Relaxed crystal structures

In23C40F37 (P1), relaxed in r2SCAN+rVV10:
{"group": "P1", "cell": {"a": 12.261, "b": 4.241, "c": 27.896, "alpha": 88.51, "beta": 91.02, "gamma": 90}, "sites": [["In", "1a", 0.132, 0.98, 0.1218], ["In", "1a", 0.9288, 0.974, 0.1578], ["In", "1a", 0.3958, 0.9737, 0.1598], ["In", "1a", 0.6608, 0.9795, 0.1262], ["In", "1a", 0.2537, 0.9528, 0.2819], ["In", "1a", 0.7703, 0.9541, 0.2748], ["In", "1a", 0.0476, 0.4568, 0.2584], ["In", "1a", 0.5346, 0.4568, 0.2585], ["In", "1a", 0.1685, 0.4311, 0.4075], ["In", "1a", 0.6703, 0.432, 0.4049], ["In", "1a", 0.3834, 0.4368, 0.3759], ["In", "1a", 0.886, 0.4373, 0.3733], ["In", "1a", 0.0139, 0.4109, 0.5228], ["In", "1a", 0.5145, 0.4131, 0.5202], ["In", "1a", 0.292, 0.9149, 0.506], ["In", "1a", 0.7952, 0.9153, 0.5022], ["In", "1a", 0.4241, 0.896, 0.6517], ["In", "1a", 0.9198, 0.89, 0.6502], ["In", "1a", 0.1369, 0.8923, 0.6212], ["In", "1a", 0.635, 0.898, 0.6157], ["In", "1a", 0.3241, 0.4424, 0.7465], ["In", "1a", 0.7285, 0.8714, 0.761], ["In", "1a", 0.0006, 0.3721, 0.7548], ["F", "1a", 0.1519, 0.4822, 0.1089], ["F", "1a", 0.9043, 0.472, 0.1694], ["F", "1a", 0.401, 0.4728, 0.165], ["F", "1a", 0.6604, 0.4805, 0.1205], ["F", "1a", 0.292, 0.9839, 0.0993], ["F", "1a", 0.7685, 0.9692, 0.1865], ["F", "1a", 0.2319, 0.969, 0.1863], ["F", "1a", 0.8133, 0.9844, 0.0975], ["F", "1a", 0.5043, 0.9842, 0.0988], ["F", "1a", 0.5606, 0.9694, 0.1855], ["F", "1a", 0.4047, 0.9604, 0.2381], ["F", "1a", 0.9455, 0.9605, 0.2372], ["F", "1a", 0.3603, 0.4503, 0.2971], ["F", "1a", 0.8743, 0.451, 0.293], ["F", "1a", 0.5024, 0.427, 0.4345], ["F", "1a", 0.0001, 0.4268, 0.4339], ["F", "1a", 0.0537, 0.4417, 0.3468], ["F", "1a", 0.5499, 0.4417, 0.3474], ["F", "1a", 0.1422, 0.9291, 0.4193], ["F", "1a", 0.6443, 0.93, 0.4166], ["F", "1a", 0.4051, 0.9393, 0.3611], ["F", "1a", 0.9087, 0.9398, 0.3586], ["F", "1a", 0.1832, 0.4169, 0.4867], ["F", "1a", 0.6869, 0.4188, 0.4839], ["F", "1a", 0.1207, 0.9068, 0.5414], ["F", "1a", 0.6218, 0.9102, 0.5369], ["F", "1a", 0.252, 0.8726, 0.6798], ["F", "1a", 0.7504, 0.886, 0.6744], ["F", "1a", 0.3046, 0.9017, 0.5924], ["F", "1a", 0.8055, 0.9024, 0.5888], ["F", "1a", 0.3896, 0.3895, 0.6652], ["F", "1a", 0.9028, 0.3871, 0.6664], ["F", "1a", 0.1612, 0.3949, 0.6079], ["F", "1a", 0.6618, 0.4002, 0.6032], ["F", "1a", 0.4381, 0.8652, 0.7276], ["F", "1a", 0.925, 0.8768, 0.7289], ["F", "1a", 0.8274, 0.3694, 0.7728], ["C", "1a", 0.133, 0.8329, 0.0013], ["C", "1a", 0.3328, 0.8336, -0.0018], ["C", "1a", 0.5326, 0.8338, -0.0028], ["C", "1a", 0.7326, 0.8334, -0.0011], ["C", "1a", 0.9327, 0.8331, 0.001], ["C", "1a", 0.133, 0.1668, 0.0013], ["C", "1a", 0.3328, 0.167, -0.0018], ["C", "1a", 0.5326, 0.1671, -0.0028], ["C", "1a", 0.7326, 0.167, -0.0011], ["C", "1a", 0.9327, 0.1667, 0.001], ["C", "1a", 0.0327, 0.333, 0.0016], ["C", "1a", 0.2331, 0.3335, -0.0002], ["C", "1a", 0.4326, 0.3338, -0.0025], ["C", "1a", 0.6326, 0.3334, -0.002], ["C", "1a", 0.8327, 0.3336, 0], ["C", "1a", 0.0327, 0.6665, 0.0016], ["C", "1a", 0.2331, 0.6666, -0.0002], ["C", "1a", 0.4326, 0.6671, -0.0025], ["C", "1a", 0.6326, 0.6673, -0.002], ["C", "1a", 0.8327, 0.6665, 0], ["C", "1a", 0.1284, 0.1853, 0.879], ["C", "1a", 0.3283, 0.1854, 0.8781], ["C", "1a", 0.5283, 0.1855, 0.8782], ["C", "1a", 0.7283, 0.1852, 0.8798], ["C", "1a", 0.9283, 0.1852, 0.8798], ["C", "1a", 0.1284, 0.5187, 0.879], ["C", "1a", 0.3283, 0.5189, 0.8781], ["C", "1a", 0.5283, 0.5189, 0.8782], ["C", "1a", 0.7283, 0.5186, 0.8798], ["C", "1a", 0.9283, 0.5186, 0.8798], ["C", "1a", 0.0284, 0.0188, 0.8794], ["C", "1a", 0.2283, 0.0188, 0.8784], ["C", "1a", 0.4283, 0.019, 0.8778], ["C", "1a", 0.6283, 0.0188, 0.8792], ["C", "1a", 0.8283, 0.0186, 0.8799], ["C", "1a", 0.0283, 0.6851, 0.8794], ["C", "1a", 0.2283, 0.6854, 0.8784], ["C", "1a", 0.4283, 0.6855, 0.8778], ["C", "1a", 0.6283, 0.6852, 0.8792], ["C", "1a", 0.8283, 0.6852, 0.8799]]}

In3C5F5 (P1), relaxed in r2SCAN+rVV10:
{"group": "P1", "cell": {"a": 12.307, "b": 4.239, "c": 28.318, "alpha": 88.59, "beta": 90.12, "gamma": 90}, "sites": [["In", "1a", 0.122, 0.981, 0.1197], ["In", "1a", 0.9166, 0.9755, 0.1538], ["In", "1a", 0.3844, 0.9751, 0.1566], ["In", "1a", 0.6498, 0.9806, 0.1233], ["In", "1a", 0.238, 0.9556, 0.2766], ["In", "1a", 0.7547, 0.9568, 0.269], ["In", "1a", 0.0323, 0.4593, 0.2535], ["In", "1a", 0.5192, 0.4592, 0.2539], ["In", "1a", 0.147, 0.4354, 0.4002], ["In", "1a", 0.6486, 0.4359, 0.3977], ["In", "1a", 0.3635, 0.4404, 0.3694], ["In", "1a", 0.8652, 0.441, 0.3659], ["In", "1a", 0.7713, 0.9204, 0.4925], ["In", "1a", 0.2596, 0.9192, 0.4997], ["In", "1a", 0.9805, 0.4172, 0.5119], ["In", "1a", 0.4881, 0.417, 0.5132], ["In", "1a", 0.0859, 0.9015, 0.6086], ["In", "1a", 0.8875, 0.8946, 0.6488], ["In", "1a", 0.3535, 0.8949, 0.6491], ["In", "1a", 0.6192, 0.9014, 0.6088], ["In", "1a", 0.6929, 0.8767, 0.7575], ["In", "1a", 0.9605, 0.3774, 0.7535], ["In", "1a", 0.1854, 0.876, 0.7644], ["In", "1a", 0.4532, 0.3779, 0.7519], ["F", "1a", 0.1425, 0.4831, 0.1069], ["F", "1a", 0.8913, 0.4737, 0.1647], ["F", "1a", 0.389, 0.4743, 0.1616], ["F", "1a", 0.6494, 0.4815, 0.1176], ["F", "1a", 0.2822, 0.9848, 0.0973], ["F", "1a", 0.7558, 0.9709, 0.1824], ["F", "1a", 0.2198, 0.9706, 0.1829], ["F", "1a", 0.8027, 0.9852, 0.0948], ["F", "1a", 0.4945, 0.9848, 0.0965], ["F", "1a", 0.5479, 0.971, 0.1818], ["F", "1a", 0.3904, 0.9626, 0.2337], ["F", "1a", 0.9307, 0.9628, 0.232], ["F", "1a", 0.3434, 0.4531, 0.2918], ["F", "1a", 0.8579, 0.4539, 0.2869], ["F", "1a", 0.4804, 0.4312, 0.4262], ["F", "1a", 0.9772, 0.4313, 0.4254], ["F", "1a", 0.0348, 0.4452, 0.3403], ["F", "1a", 0.5309, 0.4451, 0.3408], ["F", "1a", 0.1216, 0.9334, 0.4127], ["F", "1a", 0.6246, 0.9339, 0.4098], ["F", "1a", 0.3856, 0.9428, 0.355], ["F", "1a", 0.8898, 0.9433, 0.3517], ["F", "1a", 0.6114, 0.9139, 0.5323], ["F", "1a", 0.0819, 0.9142, 0.5303], ["F", "1a", 0.6659, 0.4233, 0.475], ["F", "1a", 0.1554, 0.4227, 0.4784], ["F", "1a", 0.113, 0.4037, 0.5952], ["F", "1a", 0.8716, 0.3919, 0.6652], ["F", "1a", 0.3578, 0.394, 0.6544], ["F", "1a", 0.6185, 0.4022, 0.604], ["F", "1a", 0.2514, 0.905, 0.5871], ["F", "1a", 0.7225, 0.8911, 0.6692], ["F", "1a", 0.1883, 0.8912, 0.672], ["F", "1a", 0.7838, 0.9057, 0.5843], ["F", "1a", 0.4531, 0.9045, 0.588], ["F", "1a", 0.5199, 0.892, 0.6699], ["F", "1a", 0.8895, 0.882, 0.7257], ["F", "1a", 0.787, 0.3744, 0.7715], ["F", "1a", 0.3591, 0.8824, 0.7247], ["F", "1a", 0.2812, 0.3742, 0.7748], ["C", "1a", 0.1347, 0.8369, 0.0005], ["C", "1a", 0.3346, 0.8375, -0.0019], ["C", "1a", 0.5344, 0.8378, -0.0033], ["C", "1a", 0.7345, 0.8375, -0.0027], ["C", "1a", 0.9344, 0.8371, -0.0004], ["C", "1a", 0.1347, 0.171, 0.0005], ["C", "1a", 0.3346, 0.1711, -0.0019], ["C", "1a", 0.5344, 0.1713, -0.0033], ["C", "1a", 0.7345, 0.1713, -0.0026], ["C", "1a", 0.9344, 0.171, -0.0004], ["C", "1a", 0.0344, 0.3371, 0.0004], ["C", "1a", 0.2349, 0.3374, -0.0006], ["C", "1a", 0.4345, 0.3377, -0.0027], ["C", "1a", 0.6344, 0.3374, -0.003], ["C", "1a", 0.8344, 0.3377, -0.0016], ["C", "1a", 0.0344, 0.6708, 0.0004], ["C", "1a", 0.2349, 0.6707, -0.0006], ["C", "1a", 0.4345, 0.6712, -0.0027], ["C", "1a", 0.6344, 0.6716, -0.0031], ["C", "1a", 0.8344, 0.6709, -0.0016], ["C", "1a", 0.1336, 0.1894, 0.8807], ["C", "1a", 0.3336, 0.1894, 0.8805], ["C", "1a", 0.5335, 0.1895, 0.8794], ["C", "1a", 0.7335, 0.1896, 0.8796], ["C", "1a", 0.9335, 0.1894, 0.8797], ["C", "1a", 0.1336, 0.5228, 0.8807], ["C", "1a", 0.3336, 0.5228, 0.8805], ["C", "1a", 0.5335, 0.5231, 0.8794], ["C", "1a", 0.7335, 0.523, 0.8796], ["C", "1a", 0.9335, 0.5231, 0.8797], ["C", "1a", 0.0335, 0.023, 0.8802], ["C", "1a", 0.2336, 0.023, 0.8808], ["C", "1a", 0.4335, 0.0232, 0.8797], ["C", "1a", 0.6336, 0.0232, 0.8795], ["C", "1a", 0.8334, 0.0231, 0.8795], ["C", "1a", 0.0335, 0.6893, 0.8802], ["C", "1a", 0.2336, 0.6892, 0.8808], ["C", "1a", 0.4335, 0.6893, 0.8797], ["C", "1a", 0.6336, 0.6894, 0.8795], ["C", "1a", 0.8334, 0.6895, 0.8795]]}

In23C40F37 (P1), no spin, relaxed in r2SCAN+rVV10:
{"group": "P1", "cell": {"a": 12.261, "b": 4.241, "c": 28.019, "alpha": 88.45, "beta": 95.64, "gamma": 90}, "sites": [["In", "1a", 0.132, 0.98, 0.1218], ["In", "1a", 0.9354, 0.9737, 0.1578], ["In", "1a", 0.4028, 0.9734, 0.1597], ["In", "1a", 0.6616, 0.9795, 0.1261], ["In", "1a", 0.2833, 0.9517, 0.2819], ["In", "1a", 0.7985, 0.9529, 0.2748], ["In", "1a", 0.0728, 0.4559, 0.2584], ["In", "1a", 0.5599, 0.4557, 0.2585], ["In", "1a", 0.2212, 0.4295, 0.4075], ["In", "1a", 0.7225, 0.4295, 0.405], ["In", "1a", 0.4303, 0.435, 0.3759], ["In", "1a", 0.9324, 0.4354, 0.3733], ["In", "1a", 0.0879, 0.4093, 0.5229], ["In", "1a", 0.588, 0.4081, 0.5203], ["In", "1a", 0.363, 0.9112, 0.506], ["In", "1a", 0.8654, 0.9121, 0.5023], ["In", "1a", 0.5219, 0.8793, 0.6518], ["In", "1a", 1.0174, 0.8853, 0.6503], ["In", "1a", 0.2291, 0.8935, 0.6212], ["In", "1a", 0.7263, 0.8897, 0.6159], ["In", "1a", 0.4389, 0.2999, 0.7465], ["In", "1a", 0.8482, 0.8647, 0.7615], ["In", "1a", 0.1186, 0.3665, 0.7546], ["F", "1a", 0.1497, 0.4823, 0.109], ["F", "1a", 0.913, 0.4716, 0.1693], ["F", "1a", 0.409, 0.4724, 0.1649], ["F", "1a", 0.6601, 0.4804, 0.1204], ["F", "1a", 0.2878, 0.9842, 0.0992], ["F", "1a", 0.7804, 0.9686, 0.1865], ["F", "1a", 0.2438, 0.9685, 0.1863], ["F", "1a", 0.8089, 0.9846, 0.0975], ["F", "1a", 0.5001, 0.9844, 0.0987], ["F", "1a", 0.5723, 0.9687, 0.1854], ["F", "1a", 0.4262, 0.9596, 0.2381], ["F", "1a", 0.9667, 0.9596, 0.2372], ["F", "1a", 0.3927, 0.449, 0.2971], ["F", "1a", 0.9058, 0.4497, 0.293], ["F", "1a", 0.56, 0.4242, 0.4345], ["F", "1a", 0.0577, 0.4247, 0.4339], ["F", "1a", 0.0952, 0.4402, 0.3468], ["F", "1a", 0.5915, 0.44, 0.3474], ["F", "1a", 0.1971, 0.9274, 0.4193], ["F", "1a", 0.6987, 0.9274, 0.4166], ["F", "1a", 0.4493, 0.9376, 0.3611], ["F", "1a", 0.9524, 0.938, 0.3587], ["F", "1a", 0.2506, 0.416, 0.4867], ["F", "1a", 0.7536, 0.4151, 0.484], ["F", "1a", 0.1983, 0.9069, 0.5414], ["F", "1a", 0.6984, 0.9051, 0.5371], ["F", "1a", 0.3549, 0.8928, 0.6799], ["F", "1a", 0.8526, 0.8809, 0.6746], ["F", "1a", 0.3915, 0.8942, 0.5925], ["F", "1a", 0.8917, 0.8947, 0.5889], ["F", "1a", 0.4897, 0.381, 0.6652], ["F", "1a", 1.0032, 0.3826, 0.6665], ["F", "1a", 0.2509, 0.3955, 0.608], ["F", "1a", 0.7508, 0.3919, 0.6034], ["F", "1a", 0.5498, 0.8836, 0.7277], ["F", "1a", 1.0374, 0.8708, 0.729], ["F", "1a", 0.9494, 0.3627, 0.7733], ["C", "1a", 0.1101, 0.8347, 0.0015], ["C", "1a", 0.3092, 0.8356, -0.002], ["C", "1a", 0.5087, 0.8358, -0.0032], ["C", "1a", 0.7091, 0.8353, -0.0013], ["C", "1a", 0.9097, 0.8349, 0.0013], ["C", "1a", 0.1101, 0.1685, 0.0015], ["C", "1a", 0.3092, 0.1689, -0.002], ["C", "1a", 0.5087, 0.1691, -0.0032], ["C", "1a", 0.7091, 0.1689, -0.0013], ["C", "1a", 0.9097, 0.1684, 0.0013], ["C", "1a", 0.0099, 0.3348, 0.002], ["C", "1a", 0.2098, 0.3354, -0.0002], ["C", "1a", 0.4088, 0.3358, -0.0029], ["C", "1a", 0.6089, 0.3354, -0.0023], ["C", "1a", 0.8095, 0.3354, 0.0001], ["C", "1a", 0.0099, 0.6682, 0.002], ["C", "1a", 0.2098, 0.6684, -0.0002], ["C", "1a", 0.4088, 0.669, -0.0029], ["C", "1a", 0.6088, 0.6692, -0.0024], ["C", "1a", 0.8095, 0.6683, 0.0001], ["C", "1a", 0.0833, 0.1768, 0.8795], ["C", "1a", 0.283, 0.1772, 0.8775], ["C", "1a", 0.483, 0.1772, 0.8774], ["C", "1a", 0.6833, 0.177, 0.8791], ["C", "1a", 0.8836, 0.1766, 0.881], ["C", "1a", 0.0833, 0.5102, 0.8795], ["C", "1a", 0.283, 0.5105, 0.8775], ["C", "1a", 0.4829, 0.5106, 0.8773], ["C", "1a", 0.6833, 0.5102, 0.8791], ["C", "1a", 0.8836, 0.5099, 0.881], ["C", "1a", -0.0165, 0.01, 0.8805], ["C", "1a", 0.1831, 0.0105, 0.8783], ["C", "1a", 0.3829, 0.0106, 0.8771], ["C", "1a", 0.5831, 0.0105, 0.8779], ["C", "1a", 0.7836, 0.0101, 0.8805], ["C", "1a", -0.0165, 0.6766, 0.8805], ["C", "1a", 0.1831, 0.6769, 0.8783], ["C", "1a", 0.3829, 0.6773, 0.877], ["C", "1a", 0.5831, 0.6771, 0.8779], ["C", "1a", 0.7835, 0.6766, 0.8805]]}

In23C40F37 (P-1), relaxed in r2SCAN+rVV10:
{"group": "P-1", "cell": {"a": 12.18, "b": 4.251, "c": 55.646, "alpha": 88.5, "beta": 87.16, "gamma": 89.99}, "sites": [["In", "2i", 0.3921, 0.9968, 0.0094], ["In", "2i", 0.8924, 0.9967, 0.0096], ["In", "2i", 0.1958, 0.4833, 0.0497], ["In", "2i", 0.6947, 0.4831, 0.0501], ["In", "2i", 0.2102, 0.9643, 0.1051], ["In", "2i", 0.7094, 0.9641, 0.1053], ["In", "2i", 0.4274, 0.9709, 0.0856], ["In", "2i", 0.927, 0.9708, 0.0859], ["In", "2i", 0.5083, 0.4498, 0.1456], ["In", "2i", 1.0134, 0.451, 0.1452], ["In", "2i", 0.0267, 0.9324, 0.2004], ["In", "2i", 0.5279, 0.9306, 0.2014], ["In", "2i", 0.2449, 0.9383, 0.1814], ["In", "2i", 0.7437, 0.9384, 0.1814], ["In", "2i", 0.3384, 0.4189, 0.2412], ["In", "2i", 0.8333, 0.4222, 0.2408], ["In", "2i", 0.3377, 0.8983, 0.2956], ["In", "2i", 0.8416, 0.9058, 0.2962], ["In", "2i", 0.0583, 0.9076, 0.2765], ["In", "2i", 0.5595, 0.901, 0.2784], ["In", "2i", 0.1231, 0.8804, 0.35], ["In", "2i", 0.3981, 0.3802, 0.3479], ["In", "2i", 0.7161, 0.4662, 0.3425], ["F", "2i", 0.3548, 0.4956, 0.0131], ["F", "2i", 0.8552, 0.4956, 0.0131], ["F", "2i", 0.2142, 0.9927, 0.0215], ["F", "2i", 0.7145, 0.9927, 0.0216], ["F", "2i", 0.398, 0.9838, 0.0476], ["F", "2i", 0.8982, 0.9837, 0.0478], ["F", "2i", 0.1711, 0.4629, 0.1092], ["F", "2i", 0.6706, 0.4629, 0.1089], ["F", "2i", 0.4567, 0.4722, 0.0819], ["F", "2i", 0.9566, 0.472, 0.0825], ["F", "2i", 0.0327, 0.9602, 0.1172], ["F", "2i", 0.5317, 0.9602, 0.117], ["F", "2i", 0.0994, 0.975, 0.0735], ["F", "2i", 0.5998, 0.975, 0.0734], ["F", "2i", 0.2175, 0.9512, 0.1433], ["F", "2i", 0.7139, 0.9513, 0.1435], ["F", "2i", 0.4873, 0.4293, 0.205], ["F", "2i", 0.9866, 0.431, 0.2043], ["F", "2i", 0.2749, 0.4395, 0.1778], ["F", "2i", 0.7722, 0.4395, 0.1779], ["F", "2i", 0.349, 0.9269, 0.2128], ["F", "2i", 0.8482, 0.9277, 0.2126], ["F", "2i", 0.4179, 0.9422, 0.1694], ["F", "2i", 0.916, 0.9427, 0.1689], ["F", "2i", 0.0281, 0.9189, 0.2384], ["F", "2i", 0.5291, 0.9147, 0.2396], ["F", "2i", 0.3171, 0.3953, 0.3039], ["F", "2i", 0.8023, 0.3983, 0.3025], ["F", "2i", 0.0859, 0.4093, 0.2716], ["F", "2i", 0.5859, 0.403, 0.2734], ["F", "2i", 0.1632, 0.8946, 0.307], ["F", "2i", 0.6629, 0.8786, 0.3093], ["F", "2i", 0.2313, 0.9114, 0.2639], ["F", "2i", 0.7309, 0.91, 0.2654], ["F", "2i", 0.3288, 0.8851, 0.3349], ["F", "2i", 0.2205, 0.3781, 0.3564], ["F", "2i", 0.8406, 0.8715, 0.3342], ["C", "2i", 0.0205, 0.6979, 0.4103], ["C", "2i", 0.2204, 0.698, 0.4102], ["C", "2i", 0.4207, 0.6982, 0.4094], ["C", "2i", 0.6208, 0.6984, 0.409], ["C", "2i", 0.8208, 0.6983, 0.4093], ["C", "2i", 0.0205, 0.031, 0.4103], ["C", "2i", 0.2204, 0.0309, 0.4102], ["C", "2i", 0.4207, 0.0313, 0.4094], ["C", "2i", 0.6208, 0.0314, 0.409], ["C", "2i", 0.8208, 0.0313, 0.4093], ["C", "2i", 0.1204, 0.5308, 0.4104], ["C", "2i", 0.3206, 0.5311, 0.4098], ["C", "2i", 0.5208, 0.5313, 0.4091], ["C", "2i", 0.7208, 0.5313, 0.4091], ["C", "2i", 0.9206, 0.531, 0.4098], ["C", "2i", 0.1204, 0.198, 0.4104], ["C", "2i", 0.3206, 0.1981, 0.4098], ["C", "2i", 0.5208, 0.1984, 0.4091], ["C", "2i", 0.7208, 0.1983, 0.4091], ["C", "2i", 0.9206, 0.1982, 0.4098], ["C", "2i", 0.0068, 0.0101, 0.4701], ["C", "2i", 0.2068, 0.0101, 0.4702], ["C", "2i", 0.4069, 0.0101, 0.4699], ["C", "2i", 0.6069, 0.0102, 0.4697], ["C", "2i", 0.8069, 0.0102, 0.4698], ["C", "2i", 0.0068, 0.343, 0.4701], ["C", "2i", 0.2068, 0.343, 0.4702], ["C", "2i", 0.4069, 0.3431, 0.4699], ["C", "2i", 0.6069, 0.3432, 0.4697], ["C", "2i", 0.8069, 0.3432, 0.4698], ["C", "2i", 0.1068, 0.843, 0.4702], ["C", "2i", 0.3068, 0.843, 0.4701], ["C", "2i", 0.5069, 0.8432, 0.4698], ["C", "2i", 0.7069, 0.8432, 0.4697], ["C", "2i", 0.9069, 0.8431, 0.4699], ["C", "2i", 0.1068, 0.5101, 0.4702], ["C", "2i", 0.3068, 0.5101, 0.4701], ["C", "2i", 0.5069, 0.5102, 0.4698], ["C", "2i", 0.7069, 0.5102, 0.4697], ["C", "2i", 0.9069, 0.5101, 0.4699]]}

In23C40F37 (P1), relaxed in r2SCAN+rVV10:
{"group": "P1", "cell": {"a": 12.249, "b": 4.245, "c": 28.217, "alpha": 87.43, "beta": 95.79, "gamma": 90.03}, "sites": [["In", "1a", 0.9053, 0.991, 0.0258], ["In", "1a", 0.0953, 0.0147, 0.9832], ["In", "1a", 0.3725, 0.9985, 0.029], ["In", "1a", 0.6282, 0.0131, 0.9768], ["In", "1a", 0.1164, 0.4667, 0.1013], ["In", "1a", 0.6659, 0.4035, 0.0928], ["In", "1a", 0.8807, 0.5376, 0.9072], ["In", "1a", 0.3357, 0.6109, 0.9129], ["In", "1a", 0.2569, 0.9279, 0.2161], ["In", "1a", 0.7493, 0.9255, 0.2101], ["In", "1a", 0.4585, 0.9348, 0.1776], ["In", "1a", 0.9608, 0.9419, 0.18], ["In", "1a", 0.7458, 0.0795, 0.7914], ["In", "1a", 0.2479, 0.0769, 0.7958], ["In", "1a", 0.5419, 0.0791, 0.8279], ["In", "1a", 0.042, 0.0628, 0.8302], ["In", "1a", 0.1029, 0.893, 0.3287], ["In", "1a", 0.6111, 0.8923, 0.3263], ["In", "1a", 0.3676, 0.3966, 0.318], ["In", "1a", 0.8736, 0.3973, 0.3109], ["In", "1a", 0.9278, 0.1107, 0.6852], ["In", "1a", 0.6551, 0.6101, 0.688], ["In", "1a", 0.3374, 0.518, 0.7033], ["F", "1a", 0.8766, 0.4893, 0.0355], ["F", "1a", 0.1228, 0.5165, 0.9737], ["F", "1a", 0.3717, 0.4996, 0.0237], ["F", "1a", 0.6297, 0.5121, 0.9822], ["F", "1a", 0.7411, 0.9889, 0.043], ["F", "1a", 0.2583, 0.0179, 0.964], ["F", "1a", 0.2116, 0.9959, 0.0489], ["F", "1a", 0.7903, 0.0136, 0.9588], ["F", "1a", 0.5447, 1.0556, 0.0423], ["F", "1a", 0.4557, -0.0432, 0.963], ["F", "1a", 0.9428, 0.9707, 0.1025], ["F", "1a", 0.4011, 0.9506, 0.1032], ["F", "1a", 0.0565, 0.0357, 0.9068], ["F", "1a", 0.6014, 0.0625, 0.9026], ["F", "1a", 0.2389, 0.423, 0.2315], ["F", "1a", 0.7393, 0.422, 0.225], ["F", "1a", 0.4896, 0.4381, 0.1691], ["F", "1a", 0.9987, 0.4454, 0.1694], ["F", "1a", 0.0886, 0.921, 0.2399], ["F", "1a", 0.5897, 0.9153, 0.2375], ["F", "1a", 0.1317, 0.9518, 0.1551], ["F", "1a", 0.6225, 0.9516, 0.1505], ["F", "1a", 0.7657, 0.5846, 0.7763], ["F", "1a", 0.2779, 0.585, 0.7832], ["F", "1a", 0.5123, 0.5752, 0.8365], ["F", "1a", 0.0049, 0.5595, 0.8404], ["F", "1a", 0.9169, 0.0856, 0.7704], ["F", "1a", 0.4125, 0.1109, 0.7675], ["F", "1a", 0.8685, 0.0537, 0.8537], ["F", "1a", 0.3788, 0.0572, 0.8548], ["F", "1a", 0.281, 0.904, 0.2937], ["F", "1a", 0.7844, 0.9042, 0.2875], ["F", "1a", 0.2028, 0.3892, 0.3418], ["F", "1a", 0.7137, 0.3894, 0.3387], ["F", "1a", 0.7342, 0.1022, 0.7138], ["F", "1a", 0.8263, 0.6144, 0.6718], ["F", "1a", 0.2166, 0.1232, 0.7208], ["C", "1a", 0.1654, 0.6898, 0.4481], ["C", "1a", 0.3654, 0.6896, 0.4486], ["C", "1a", 0.5654, 0.6898, 0.4479], ["C", "1a", 0.7648, 0.6905, 0.4459], ["C", "1a", 0.9648, 0.6905, 0.4457], ["C", "1a", 0.1654, 0.0232, 0.4481], ["C", "1a", 0.3654, 0.0231, 0.4486], ["C", "1a", 0.5654, 0.0232, 0.4479], ["C", "1a", 0.7648, 0.0237, 0.4459], ["C", "1a", 0.9648, 0.0239, 0.4457], ["C", "1a", 0.0651, 0.5234, 0.4469], ["C", "1a", 0.2655, 0.5228, 0.4488], ["C", "1a", 0.4654, 0.5231, 0.4483], ["C", "1a", 0.6651, 0.5233, 0.4471], ["C", "1a", 0.8647, 0.5239, 0.4453], ["C", "1a", 0.0651, 0.1903, 0.4468], ["C", "1a", 0.2655, 0.1898, 0.4488], ["C", "1a", 0.4654, 0.1898, 0.4483], ["C", "1a", 0.6651, 0.1903, 0.4471], ["C", "1a", 0.8647, 0.1907, 0.4453], ["C", "1a", 0.0929, 0.4762, 0.5667], ["C", "1a", 0.2932, 0.4757, 0.5683], ["C", "1a", 0.4931, 0.4758, 0.568], ["C", "1a", 0.6929, 0.4763, 0.5664], ["C", "1a", 0.8926, 0.4767, 0.5651], ["C", "1a", 0.0929, 0.8094, 0.5668], ["C", "1a", 0.2932, 0.809, 0.5684], ["C", "1a", 0.4931, 0.809, 0.568], ["C", "1a", 0.6929, 0.8095, 0.5664], ["C", "1a", 0.8926, 0.8099, 0.5651], ["C", "1a", -0.0074, 0.3099, 0.5655], ["C", "1a", 0.1931, 0.3091, 0.5678], ["C", "1a", 0.3932, 0.3089, 0.5685], ["C", "1a", 0.593, 0.3094, 0.5674], ["C", "1a", 0.7927, 0.3097, 0.5656], ["C", "1a", -0.0074, 0.9765, 0.5655], ["C", "1a", 0.1931, 0.9758, 0.5678], ["C", "1a", 0.3933, 0.9757, 0.5685], ["C", "1a", 0.593, 0.9759, 0.5673], ["C", "1a", 0.7927, 0.9765, 0.5656]]}
